Relaxed structures from a DFT study of an adlayer of CN on Mo(111)

They can include metastable forms and reference structures, such as a clean host or a free molecule. Learned potentials proposed many of the starting structures, and made any amorphous part.

A slab (CMo84N), relaxed in rev-vdW-DF2 with the first 42 atoms held:
86
Lattice="11.7814 0 0 -5.8907 10.203 0 0 0 27.5" pbc="T T F"
Mo 9.257 0.486 6
Mo 1.683 1.943 6
Mo 5.891 3.401 6
Mo -1.683 4.859 6
Mo 2.525 6.316 6
Mo 6.732 7.774 6
Mo -0.841 9.231 6
Mo 6.732 0.972 6.909
Mo -0.841 2.429 6.909
Mo 3.366 3.887 6.909
Mo 7.574 5.344 6.909
Mo 0 6.802 6.909
Mo 4.208 8.26 6.909
Mo -3.366 9.717 6.909
Mo 0 0 7.818
Mo 4.208 1.458 7.818
Mo 8.415 2.915 7.818
Mo 0.842 4.373 7.818
Mo 5.049 5.83 7.818
Mo -2.525 7.288 7.818
Mo 1.683 8.745 7.818
Mo 9.257 0.486 8.727
Mo 1.683 1.943 8.727
Mo 5.891 3.401 8.727
Mo -1.683 4.859 8.727
Mo 2.525 6.316 8.727
Mo 6.732 7.774 8.727
Mo -0.841 9.231 8.727
Mo 6.732 0.972 9.636
Mo -0.841 2.429 9.636
Mo 3.366 3.887 9.636
Mo 7.574 5.344 9.636
Mo 0 6.802 9.636
Mo 4.208 8.26 9.636
Mo -3.366 9.717 9.636
Mo 0 0 10.545
Mo 4.208 1.458 10.545
Mo 8.415 2.915 10.545
Mo 0.842 4.373 10.545
Mo 5.049 5.83 10.545
Mo -2.525 7.288 10.545
Mo 1.683 8.745 10.545
Mo 6.732 7.774 11.441
Mo 9.26 0.479 11.467
Mo 1.684 1.941 11.471
Mo 5.89 3.406 11.465
Mo -1.682 4.858 11.469
Mo 2.524 6.315 11.471
Mo -0.846 9.227 11.463
Mo 6.728 0.964 12.395
Mo -0.844 2.425 12.402
Mo 3.36 3.879 12.405
Mo 7.574 5.34 12.388
Mo 0.011 6.793 12.41
Mo 4.207 8.253 12.403
Mo -3.371 9.714 12.41
Mo 4.207 1.46 13.29
Mo 8.415 2.906 13.288
Mo 0.833 4.37 13.303
Mo 5.046 5.837 13.292
Mo -2.525 7.282 13.287
Mo 1.669 8.741 13.298
Mo 5.887 10.193 13.297
Mo 6.752 7.721 14.211
Mo 9.248 0.492 14.274
Mo 1.67 1.953 14.277
Mo 5.863 3.401 14.282
Mo -1.667 4.875 14.289
Mo 2.533 6.29 14.289
Mo -0.855 9.199 14.27
Mo 6.723 0.962 15.012
Mo -0.856 2.426 15.036
Mo 3.354 3.871 15.035
Mo 7.594 5.262 15.007
Mo -0.002 6.782 15.044
Mo 4.101 8.29 15.065
Mo -3.315 9.805 15.056
Mo 4.227 1.477 15.766
Mo 8.404 2.888 15.757
Mo 0.836 4.358 15.762
Mo 5.137 5.927 15.786
Mo -2.662 7.299 15.762
Mo 1.633 8.76 15.773
Mo 5.898 10.116 15.76
C 5.988 7.845 16.274
N -4.525 8.355 16.279

A slab (CMo84N), relaxed in rev-vdW-DF2 with the first 42 atoms held:
86
Lattice="11.7814 0 0 -5.8907 10.203 0 0 0 27.5" pbc="T T F"
Mo 9.257 0.486 6
Mo 1.683 1.943 6
Mo 5.891 3.401 6
Mo -1.683 4.859 6
Mo 2.525 6.316 6
Mo 6.732 7.774 6
Mo -0.841 9.231 6
Mo 6.732 0.972 6.909
Mo -0.841 2.429 6.909
Mo 3.366 3.887 6.909
Mo 7.574 5.344 6.909
Mo 0 6.802 6.909
Mo 4.208 8.26 6.909
Mo -3.366 9.717 6.909
Mo 0 0 7.818
Mo 4.208 1.458 7.818
Mo 8.415 2.915 7.818
Mo 0.842 4.373 7.818
Mo 5.049 5.83 7.818
Mo -2.525 7.288 7.818
Mo 1.683 8.745 7.818
Mo 9.257 0.486 8.727
Mo 1.683 1.943 8.727
Mo 5.891 3.401 8.727
Mo -1.683 4.859 8.727
Mo 2.525 6.316 8.727
Mo 6.732 7.774 8.727
Mo -0.841 9.231 8.727
Mo 6.732 0.972 9.636
Mo -0.841 2.429 9.636
Mo 3.366 3.887 9.636
Mo 7.574 5.344 9.636
Mo 0 6.802 9.636
Mo 4.208 8.26 9.636
Mo -3.366 9.717 9.636
Mo 0 0 10.545
Mo 4.208 1.458 10.545
Mo 8.415 2.915 10.545
Mo 0.842 4.373 10.545
Mo 5.049 5.83 10.545
Mo -2.525 7.288 10.545
Mo 1.683 8.745 10.545
Mo 6.73 7.773 11.441
Mo 9.261 0.485 11.466
Mo 1.682 1.942 11.469
Mo 5.891 3.406 11.464
Mo -1.684 4.864 11.474
Mo 2.522 6.316 11.469
Mo -0.851 9.233 11.465
Mo 6.728 0.973 12.394
Mo -0.845 2.435 12.405
Mo 3.356 3.878 12.406
Mo 7.577 5.346 12.41
Mo 0.001 6.799 12.404
Mo 4.205 8.256 12.387
Mo -3.369 9.711 12.404
Mo 4.203 1.465 13.295
Mo 8.412 2.909 13.292
Mo 0.84 4.375 13.306
Mo 5.042 5.827 13.286
Mo -2.535 7.292 13.298
Mo 1.666 8.745 13.288
Mo -5.885 10.194 13.293
Mo 6.673 7.779 14.21
Mo 9.265 0.501 14.278
Mo 1.651 1.941 14.282
Mo 5.86 3.423 14.27
Mo -1.67 4.857 14.287
Mo 2.522 6.293 14.286
Mo -0.836 9.231 14.272
Mo 6.725 0.976 15.011
Mo -0.856 2.44 15.034
Mo 3.348 3.888 15.042
Mo -0.004 6.802 15.042
Mo 4.119 8.276 15.005
Mo 7.621 5.25 15.057
Mo -3.293 9.786 15.066
Mo 4.233 1.488 15.771
Mo 8.412 2.884 15.766
Mo 0.833 4.373 15.762
Mo 5.115 5.934 15.762
Mo -2.606 7.319 15.763
Mo 1.654 8.762 15.758
Mo 5.918 10.065 15.789
N 6.958 7.019 16.278
C -4.618 8.371 16.271

A slab (CMo84N), relaxed in rev-vdW-DF2 with the first 42 atoms held:
86
Lattice="11.7814 0 0 -5.8907 10.203 0 0 0 27.5" pbc="T T F"
Mo 9.257 0.486 6
Mo 1.683 1.943 6
Mo 5.891 3.401 6
Mo -1.683 4.859 6
Mo 2.525 6.316 6
Mo 6.732 7.774 6
Mo -0.841 9.231 6
Mo 6.732 0.972 6.909
Mo -0.841 2.429 6.909
Mo 3.366 3.887 6.909
Mo 7.574 5.344 6.909
Mo 0 6.802 6.909
Mo 4.208 8.26 6.909
Mo -3.366 9.717 6.909
Mo 0 0 7.818
Mo 4.208 1.458 7.818
Mo 8.415 2.915 7.818
Mo 0.842 4.373 7.818
Mo 5.049 5.83 7.818
Mo -2.525 7.288 7.818
Mo 1.683 8.745 7.818
Mo 9.257 0.486 8.727
Mo 1.683 1.943 8.727
Mo 5.891 3.401 8.727
Mo -1.683 4.859 8.727
Mo 2.525 6.316 8.727
Mo 6.732 7.774 8.727
Mo -0.841 9.231 8.727
Mo 6.732 0.972 9.636
Mo -0.841 2.429 9.636
Mo 3.366 3.887 9.636
Mo 7.574 5.344 9.636
Mo 0 6.802 9.636
Mo 4.208 8.26 9.636
Mo -3.366 9.717 9.636
Mo 0 0 10.545
Mo 4.208 1.458 10.545
Mo 8.415 2.915 10.545
Mo 0.842 4.373 10.545
Mo 5.049 5.83 10.545
Mo -2.525 7.288 10.545
Mo 1.683 8.745 10.545
Mo 9.253 0.484 11.465
Mo 1.683 1.944 11.468
Mo 5.888 3.405 11.467
Mo -1.682 4.858 11.466
Mo 2.527 6.316 11.471
Mo 6.733 7.775 11.463
Mo -0.843 9.233 11.465
Mo 6.722 0.965 12.392
Mo -0.846 2.425 12.397
Mo 3.355 3.888 12.368
Mo 7.566 5.347 12.393
Mo 0.002 6.793 12.396
Mo 4.208 8.251 12.402
Mo -3.359 9.718 12.4
Mo 4.186 1.474 13.3
Mo 8.408 2.916 13.292
Mo 0.86 4.365 13.301
Mo 5.032 5.822 13.315
Mo -2.527 7.283 13.291
Mo 1.681 8.749 13.297
Mo 5.886 10.196 13.293
Mo 5.873 3.402 14.201
Mo 9.25 0.484 14.271
Mo 1.675 1.914 14.256
Mo -1.684 4.858 14.28
Mo 2.539 6.325 14.274
Mo 6.728 7.783 14.257
Mo -0.848 9.226 14.266
Mo 6.7 0.979 15.016
Mo -0.843 2.421 15.018
Mo 7.556 5.343 15.023
Mo 0.009 6.796 15.016
Mo 4.207 8.269 15.034
Mo -3.355 9.713 15.034
Mo 3.345 3.883 15.079
Mo 8.408 2.913 15.736
Mo -2.534 7.282 15.742
Mo 1.657 8.745 15.745
Mo 5.867 10.195 15.748
Mo 4.224 1.415 15.837
Mo 0.783 4.373 15.753
Mo 5.116 5.875 15.867
C 4.489 4.247 16.98
N 4.067 3.091 17.086

A slab (C4Mo84N4), relaxed in rev-vdW-DF2 with the first 42 atoms held:
92
Lattice="11.7814 0 0 -5.8907 10.203 0 0 0 27.5" pbc="T T F"
Mo 9.257 0.486 6
Mo 1.683 1.943 6
Mo 5.891 3.401 6
Mo -1.683 4.859 6
Mo 2.525 6.316 6
Mo 6.732 7.774 6
Mo -0.841 9.231 6
Mo 6.732 0.972 6.909
Mo -0.841 2.429 6.909
Mo 3.366 3.887 6.909
Mo 7.574 5.344 6.909
Mo 0 6.802 6.909
Mo 4.208 8.26 6.909
Mo -3.366 9.717 6.909
Mo 0 0 7.818
Mo 4.208 1.458 7.818
Mo 8.415 2.915 7.818
Mo 0.842 4.373 7.818
Mo 5.049 5.83 7.818
Mo -2.525 7.288 7.818
Mo 1.683 8.745 7.818
Mo 9.257 0.486 8.727
Mo 1.683 1.943 8.727
Mo 5.891 3.401 8.727
Mo -1.683 4.859 8.727
Mo 2.525 6.316 8.727
Mo 6.732 7.774 8.727
Mo -0.841 9.231 8.727
Mo 6.732 0.972 9.636
Mo -0.841 2.429 9.636
Mo 3.366 3.887 9.636
Mo 7.574 5.344 9.636
Mo 0 6.802 9.636
Mo 4.208 8.26 9.636
Mo -3.366 9.717 9.636
Mo 0 0 10.545
Mo 4.208 1.458 10.545
Mo 8.415 2.915 10.545
Mo 0.842 4.373 10.545
Mo 5.049 5.83 10.545
Mo -2.525 7.288 10.545
Mo 1.683 8.745 10.545
Mo -1.693 4.856 11.432
Mo 2.534 6.312 11.436
Mo -0.842 9.233 11.436
Mo 9.261 0.488 11.479
Mo 1.683 1.938 11.482
Mo 5.9 3.397 11.451
Mo 6.735 7.773 11.485
Mo 0.002 6.795 12.348
Mo 6.718 0.968 12.397
Mo -0.837 2.422 12.424
Mo 3.378 3.88 12.411
Mo 7.575 5.327 12.417
Mo 4.224 8.26 12.425
Mo -3.374 9.717 12.418
Mo 4.202 1.446 13.314
Mo 8.414 2.91 13.311
Mo 0.838 4.364 13.284
Mo 5.066 5.826 13.309
Mo -2.536 7.284 13.308
Mo 1.693 8.752 13.3
Mo 5.883 10.201 13.31
Mo 2.572 6.268 14.141
Mo 5.882 3.365 14.191
Mo -1.695 4.864 14.168
Mo -0.831 9.212 14.159
Mo 9.242 0.489 14.281
Mo 1.689 1.96 14.283
Mo 6.753 7.771 14.28
Mo 0.014 6.796 14.962
Mo 6.823 0.965 15.09
Mo -0.828 2.321 15.079
Mo 3.266 3.858 15.099
Mo 4.289 8.329 15.087
Mo -3.472 9.767 15.071
Mo 7.526 5.441 15.158
Mo 4.366 1.392 15.84
Mo 8.343 3.087 15.83
Mo 0.772 4.527 15.848
Mo 4.984 5.749 15.81
Mo 1.566 8.623 15.85
Mo 0.008 0.002 15.854
Mo -2.326 7.264 15.875
N -1.623 9.382 16.227
N 5.049 3.38 16.273
C 6.323 3.897 16.255
N -1.404 4.117 16.26
C -2.29 5.167 16.269
C 1.959 6.168 16.286
N 3.057 6.961 16.255
C -0.264 9.684 16.251

A slab (C4Mo84N4), relaxed in rev-vdW-DF2 with the first 42 atoms held:
92
Lattice="11.7814 0 0 -5.8907 10.203 0 0 0 27.5" pbc="T T F"
Mo 9.257 0.486 6
Mo 1.683 1.943 6
Mo 5.891 3.401 6
Mo -1.683 4.859 6
Mo 2.525 6.316 6
Mo 6.732 7.774 6
Mo -0.841 9.231 6
Mo 6.732 0.972 6.909
Mo -0.841 2.429 6.909
Mo 3.366 3.887 6.909
Mo 7.574 5.344 6.909
Mo 0 6.802 6.909
Mo 4.208 8.26 6.909
Mo -3.366 9.717 6.909
Mo 0 0 7.818
Mo 4.208 1.458 7.818
Mo 8.415 2.915 7.818
Mo 0.842 4.373 7.818
Mo 5.049 5.83 7.818
Mo -2.525 7.288 7.818
Mo 1.683 8.745 7.818
Mo 9.257 0.486 8.727
Mo 1.683 1.943 8.727
Mo 5.891 3.401 8.727
Mo -1.683 4.859 8.727
Mo 2.525 6.316 8.727
Mo 6.732 7.774 8.727
Mo -0.841 9.231 8.727
Mo 6.732 0.972 9.636
Mo -0.841 2.429 9.636
Mo 3.366 3.887 9.636
Mo 7.574 5.344 9.636
Mo 0 6.802 9.636
Mo 4.208 8.26 9.636
Mo -3.366 9.717 9.636
Mo 0 0 10.545
Mo 4.208 1.458 10.545
Mo 8.415 2.915 10.545
Mo 0.842 4.373 10.545
Mo 5.049 5.83 10.545
Mo -2.525 7.288 10.545
Mo 1.683 8.745 10.545
Mo 5.888 3.396 11.43
Mo -1.682 4.849 11.432
Mo 6.733 7.78 11.434
Mo 9.261 0.475 11.48
Mo 1.69 1.944 11.5
Mo 2.513 6.327 11.483
Mo -0.835 9.237 11.464
Mo 7.566 5.34 12.314
Mo 6.719 0.959 12.396
Mo -0.826 2.42 12.428
Mo 3.359 3.88 12.434
Mo 0.009 6.794 12.403
Mo 4.214 8.266 12.414
Mo -3.375 9.711 12.432
Mo 4.222 1.46 13.318
Mo 8.406 2.883 13.286
Mo 0.821 4.386 13.321
Mo 5.019 5.84 13.287
Mo -2.516 7.277 13.283
Mo 1.674 8.758 13.333
Mo 5.896 10.187 13.325
Mo 5.897 3.423 14.133
Mo -1.724 4.847 14.15
Mo 6.743 7.751 14.161
Mo -0.881 9.177 14.212
Mo 9.25 0.511 14.29
Mo 1.721 1.926 14.302
Mo 2.568 6.325 14.298
Mo 7.565 5.341 14.895
Mo 6.793 0.975 15.098
Mo -0.795 2.337 15.08
Mo 3.251 3.924 15.108
Mo 0.04 6.794 15.068
Mo 4.151 8.271 15.079
Mo -3.39 9.77 15.138
Mo 4.424 1.533 15.848
Mo 0.727 4.401 15.796
Mo 5.932 10.082 15.815
Mo 8.336 3.112 15.873
Mo 5.22 5.819 15.851
Mo -2.647 7.089 15.865
Mo 1.523 8.767 15.869
N 5.11 3.613 16.236
C 6.271 2.87 16.259
N -1.532 4.069 16.26
C -1.347 5.438 16.253
C 5.994 7.771 16.259
N -4.487 8.21 16.296
N -1.64 9.682 16.348
C -0.317 9.651 16.388

A slab (C4Mo84N4), relaxed in rev-vdW-DF2 with the first 42 atoms held:
92
Lattice="11.7814 0 0 -5.8907 10.203 0 0 0 27.5" pbc="T T F"
Mo 9.257 0.486 6
Mo 1.683 1.943 6
Mo 5.891 3.401 6
Mo -1.683 4.859 6
Mo 2.525 6.316 6
Mo 6.732 7.774 6
Mo -0.841 9.231 6
Mo 6.732 0.972 6.909
Mo -0.841 2.429 6.909
Mo 3.366 3.887 6.909
Mo 7.574 5.344 6.909
Mo 0 6.802 6.909
Mo 4.208 8.26 6.909
Mo -3.366 9.717 6.909
Mo 0 0 7.818
Mo 4.208 1.458 7.818
Mo 8.415 2.915 7.818
Mo 0.842 4.373 7.818
Mo 5.049 5.83 7.818
Mo -2.525 7.288 7.818
Mo 1.683 8.745 7.818
Mo 9.257 0.486 8.727
Mo 1.683 1.943 8.727
Mo 5.891 3.401 8.727
Mo -1.683 4.859 8.727
Mo 2.525 6.316 8.727
Mo 6.732 7.774 8.727
Mo -0.841 9.231 8.727
Mo 6.732 0.972 9.636
Mo -0.841 2.429 9.636
Mo 3.366 3.887 9.636
Mo 7.574 5.344 9.636
Mo 0 6.802 9.636
Mo 4.208 8.26 9.636
Mo -3.366 9.717 9.636
Mo 0 0 10.545
Mo 4.208 1.458 10.545
Mo 8.415 2.915 10.545
Mo 0.842 4.373 10.545
Mo 5.049 5.83 10.545
Mo -2.525 7.288 10.545
Mo 1.683 8.745 10.545
Mo 1.688 1.954 11.431
Mo 6.728 7.771 11.43
Mo -0.838 9.231 11.432
Mo 9.251 0.495 11.483
Mo 5.899 3.402 11.478
Mo -1.68 4.855 11.487
Mo 2.53 6.318 11.455
Mo -3.361 9.713 12.32
Mo 6.748 0.974 12.421
Mo -0.851 2.436 12.432
Mo 3.354 3.894 12.407
Mo 7.577 5.331 12.418
Mo 0.015 6.8 12.428
Mo 4.208 8.248 12.403
Mo 11.755 0.011 13.296
Mo 4.229 1.471 13.292
Mo 8.413 2.917 13.325
Mo 0.843 4.365 13.324
Mo 5.06 5.816 13.302
Mo -2.539 7.263 13.301
Mo 1.684 8.763 13.296
Mo 1.699 1.927 14.144
Mo 6.729 7.778 14.149
Mo 2.57 6.341 14.194
Mo -0.831 9.22 14.168
Mo 9.281 0.474 14.3
Mo 5.87 3.389 14.297
Mo -1.68 4.895 14.299
Mo -3.366 9.711 14.881
Mo 6.819 1.026 15.103
Mo -0.947 2.46 15.087
Mo 3.432 3.866 15.119
Mo 7.603 5.258 15.095
Mo -0.055 6.74 15.094
Mo 4.186 8.337 15.076
Mo 1.018 4.308 15.844
Mo 5.018 5.94 15.834
Mo 1.576 8.666 15.78
Mo 4.094 1.287 15.862
Mo 8.438 2.917 15.867
Mo -2.629 7.475 15.871
Mo -5.659 10.183 15.867
N 0.897 2.059 16.228
C 6.995 7.087 16.216
C -0.42 9.825 16.246
C 2.252 2.318 16.259
C 2.931 5.709 16.292
N 1.766 6.391 16.294
N 6.023 8.085 16.256
N -0.742 8.487 16.276

A slab (C4Mo84N4), relaxed in rev-vdW-DF2 with the first 42 atoms held:
92
Lattice="11.7814 0 0 -5.8907 10.203 0 0 0 27.5" pbc="T T F"
Mo 9.257 0.486 6
Mo 1.683 1.943 6
Mo 5.891 3.401 6
Mo -1.683 4.859 6
Mo 2.525 6.316 6
Mo 6.732 7.774 6
Mo -0.841 9.231 6
Mo 6.732 0.972 6.909
Mo -0.841 2.429 6.909
Mo 3.366 3.887 6.909
Mo 7.574 5.344 6.909
Mo 0 6.802 6.909
Mo 4.208 8.26 6.909
Mo -3.366 9.717 6.909
Mo 0 0 7.818
Mo 4.208 1.458 7.818
Mo 8.415 2.915 7.818
Mo 0.842 4.373 7.818
Mo 5.049 5.83 7.818
Mo -2.525 7.288 7.818
Mo 1.683 8.745 7.818
Mo 9.257 0.486 8.727
Mo 1.683 1.943 8.727
Mo 5.891 3.401 8.727
Mo -1.683 4.859 8.727
Mo 2.525 6.316 8.727
Mo 6.732 7.774 8.727
Mo -0.841 9.231 8.727
Mo 6.732 0.972 9.636
Mo -0.841 2.429 9.636
Mo 3.366 3.887 9.636
Mo 7.574 5.344 9.636
Mo 0 6.802 9.636
Mo 4.208 8.26 9.636
Mo -3.366 9.717 9.636
Mo 0 0 10.545
Mo 4.208 1.458 10.545
Mo 8.415 2.915 10.545
Mo 0.842 4.373 10.545
Mo 5.049 5.83 10.545
Mo -2.525 7.288 10.545
Mo 1.683 8.745 10.545
Mo -1.691 4.852 11.431
Mo 2.533 6.314 11.433
Mo -0.844 9.237 11.431
Mo 9.265 0.49 11.477
Mo 1.686 1.938 11.484
Mo 5.896 3.4 11.452
Mo 6.728 7.771 11.488
Mo -0.003 6.798 12.324
Mo 6.722 0.971 12.394
Mo -0.836 2.42 12.425
Mo 3.38 3.889 12.415
Mo 7.569 5.326 12.421
Mo 4.222 8.261 12.425
Mo -3.379 9.719 12.423
Mo 4.199 1.446 13.309
Mo 8.422 2.91 13.307
Mo 0.854 4.359 13.294
Mo 5.053 5.832 13.325
Mo -2.548 7.287 13.303
Mo 1.696 8.766 13.291
Mo 5.886 10.2 13.311
Mo 2.516 6.313 14.146
Mo 5.896 3.355 14.186
Mo -1.702 4.858 14.162
Mo -0.83 9.23 14.152
Mo 9.246 0.484 14.287
Mo 1.685 1.972 14.3
Mo 6.752 7.765 14.295
Mo -0.006 6.801 14.886
Mo 6.829 0.959 15.088
Mo -0.811 2.325 15.084
Mo 3.312 3.856 15.121
Mo 4.291 8.325 15.088
Mo -3.467 9.761 15.07
Mo 7.529 5.438 15.165
Mo 4.37 1.384 15.834
Mo 8.364 3.073 15.819
Mo 4.923 5.757 15.835
Mo 0.76 4.584 15.871
Mo -2.311 7.261 15.876
Mo 1.545 8.584 15.867
Mo -5.887 10.199 15.853
C 6.342 3.904 16.25
N -1.365 4.138 16.246
N 2.998 6.953 16.235
N -1.612 9.373 16.228
N 5.096 3.348 16.279
C -2.288 5.162 16.264
C 2.584 5.635 16.254
C -0.251 9.665 16.254

A slab (C7Mo84N7), relaxed in rev-vdW-DF2 with the first 42 atoms held:
98
Lattice="11.7814 0 0 -5.8907 10.203 0 0 0 27.5" pbc="T T F"
Mo 9.257 0.486 6
Mo 1.683 1.943 6
Mo 5.891 3.401 6
Mo -1.683 4.859 6
Mo 2.525 6.316 6
Mo 6.732 7.774 6
Mo -0.841 9.231 6
Mo 6.732 0.972 6.909
Mo -0.841 2.429 6.909
Mo 3.366 3.887 6.909
Mo 7.574 5.344 6.909
Mo 0 6.802 6.909
Mo 4.208 8.26 6.909
Mo -3.366 9.717 6.909
Mo 0 0 7.818
Mo 4.208 1.458 7.818
Mo 8.415 2.915 7.818
Mo 0.842 4.373 7.818
Mo 5.049 5.83 7.818
Mo -2.525 7.288 7.818
Mo 1.683 8.745 7.818
Mo 9.257 0.486 8.727
Mo 1.683 1.943 8.727
Mo 5.891 3.401 8.727
Mo -1.683 4.859 8.727
Mo 2.525 6.316 8.727
Mo 6.732 7.774 8.727
Mo -0.841 9.231 8.727
Mo 6.732 0.972 9.636
Mo -0.841 2.429 9.636
Mo 3.366 3.887 9.636
Mo 7.574 5.344 9.636
Mo 0 6.802 9.636
Mo 4.208 8.26 9.636
Mo -3.366 9.717 9.636
Mo 0 0 10.545
Mo 4.208 1.458 10.545
Mo 8.415 2.915 10.545
Mo 0.842 4.373 10.545
Mo 5.049 5.83 10.545
Mo -2.525 7.288 10.545
Mo 1.683 8.745 10.545
Mo 9.236 0.484 11.468
Mo 1.677 1.945 11.451
Mo 5.887 3.402 11.468
Mo -1.701 4.851 11.462
Mo 2.515 6.314 11.46
Mo 6.724 7.776 11.461
Mo -0.85 9.228 11.464
Mo 6.715 0.966 12.402
Mo -0.85 2.428 12.393
Mo 3.364 3.893 12.408
Mo 7.558 5.345 12.406
Mo -0.016 6.796 12.396
Mo 4.199 8.261 12.402
Mo -3.376 9.72 12.405
Mo 11.771 0.012 13.297
Mo 4.214 1.464 13.301
Mo 8.418 2.891 13.306
Mo 0.836 4.357 13.293
Mo 5.056 5.85 13.305
Mo -2.525 7.278 13.292
Mo 1.682 8.715 13.299
Mo 9.154 0.485 14.232
Mo 1.656 1.963 14.18
Mo 5.823 3.414 14.225
Mo -1.788 4.85 14.22
Mo 2.456 6.319 14.211
Mo 6.687 7.809 14.209
Mo -0.931 9.218 14.22
Mo 6.728 0.913 15.027
Mo -0.793 2.415 15.046
Mo 7.577 5.317 15.045
Mo 0.023 6.761 15.025
Mo 4.245 8.28 15.037
Mo -3.329 9.713 15.009
Mo 3.41 3.906 15.05
Mo 0.029 0.082 15.91
Mo 4.226 1.545 15.948
Mo 0.842 4.28 15.923
Mo 5.082 5.981 15.937
Mo -2.483 7.261 15.935
Mo 1.689 8.608 15.937
Mo 8.498 2.836 15.969
C 9.766 1.08 16.291
N 2.003 1.185 16.293
C 2.202 2.535 16.273
C 6.176 2.603 16.281
N 6.597 3.886 16.313
C -1.436 4.101 16.293
N -1.111 5.415 16.31
N 2.937 5.574 16.328
C 3.03 6.922 16.294
C 7.014 7.031 16.275
N -4.373 8.327 16.321
C -0.579 8.442 16.3
N -0.203 9.732 16.33
N 3.796 9.942 16.357

A slab (C7Mo84N7), relaxed in rev-vdW-DF2 with the first 42 atoms held:
98
Lattice="11.7814 0 0 -5.8907 10.203 0 0 0 27.5" pbc="T T F"
Mo 9.257 0.486 6
Mo 1.683 1.943 6
Mo 5.891 3.401 6
Mo -1.683 4.859 6
Mo 2.525 6.316 6
Mo 6.732 7.774 6
Mo -0.841 9.231 6
Mo 6.732 0.972 6.909
Mo -0.841 2.429 6.909
Mo 3.366 3.887 6.909
Mo 7.574 5.344 6.909
Mo 0 6.802 6.909
Mo 4.208 8.26 6.909
Mo -3.366 9.717 6.909
Mo 0 0 7.818
Mo 4.208 1.458 7.818
Mo 8.415 2.915 7.818
Mo 0.842 4.373 7.818
Mo 5.049 5.83 7.818
Mo -2.525 7.288 7.818
Mo 1.683 8.745 7.818
Mo 9.257 0.486 8.727
Mo 1.683 1.943 8.727
Mo 5.891 3.401 8.727
Mo -1.683 4.859 8.727
Mo 2.525 6.316 8.727
Mo 6.732 7.774 8.727
Mo -0.841 9.231 8.727
Mo 6.732 0.972 9.636
Mo -0.841 2.429 9.636
Mo 3.366 3.887 9.636
Mo 7.574 5.344 9.636
Mo 0 6.802 9.636
Mo 4.208 8.26 9.636
Mo -3.366 9.717 9.636
Mo 0 0 10.545
Mo 4.208 1.458 10.545
Mo 8.415 2.915 10.545
Mo 0.842 4.373 10.545
Mo 5.049 5.83 10.545
Mo -2.525 7.288 10.545
Mo 1.683 8.745 10.545
Mo 9.263 0.494 11.463
Mo 1.694 1.95 11.452
Mo 5.9 3.415 11.456
Mo -1.673 4.868 11.461
Mo 2.541 6.335 11.467
Mo 6.742 7.779 11.46
Mo -0.837 9.238 11.462
Mo 6.736 0.977 12.403
Mo -0.833 2.433 12.413
Mo 3.373 3.896 12.397
Mo 7.584 5.346 12.4
Mo 0.01 6.805 12.402
Mo 4.219 8.276 12.407
Mo -3.357 9.716 12.41
Mo 0.014 0.007 13.303
Mo 4.204 1.478 13.299
Mo 8.419 2.921 13.294
Mo 0.87 4.378 13.296
Mo 5.05 5.833 13.302
Mo -2.515 7.273 13.307
Mo 1.668 8.754 13.301
Mo 9.282 0.545 14.21
Mo 1.714 1.966 14.176
Mo 5.935 3.465 14.201
Mo -1.621 4.881 14.21
Mo 2.593 6.413 14.234
Mo 6.785 7.807 14.197
Mo -0.812 9.275 14.218
Mo 6.69 0.958 15.041
Mo -0.859 2.393 15.021
Mo 0.01 6.751 15.027
Mo 4.198 8.292 15.008
Mo 3.343 3.877 15.058
Mo 7.553 5.325 15.067
Mo -3.375 9.691 15.068
Mo 4.125 1.545 15.914
Mo 8.382 2.861 15.923
Mo 0.906 4.316 15.905
Mo -2.523 7.183 15.942
Mo 1.571 8.775 15.933
Mo -5.795 10.197 15.924
Mo 5.007 5.781 15.957
C 8.456 0.614 16.297
C 1.974 1.244 16.28
N 0.885 2.064 16.312
N 6.093 2.625 16.31
C 5.156 3.604 16.288
N -1.522 3.998 16.33
C -2.452 4.971 16.271
C 2.803 5.598 16.307
N 1.699 6.361 16.348
C 6.937 7.021 16.267
N 5.925 7.919 16.307
C -0.582 8.45 16.286
N -1.704 9.195 16.322
N 3.502 9.857 16.335
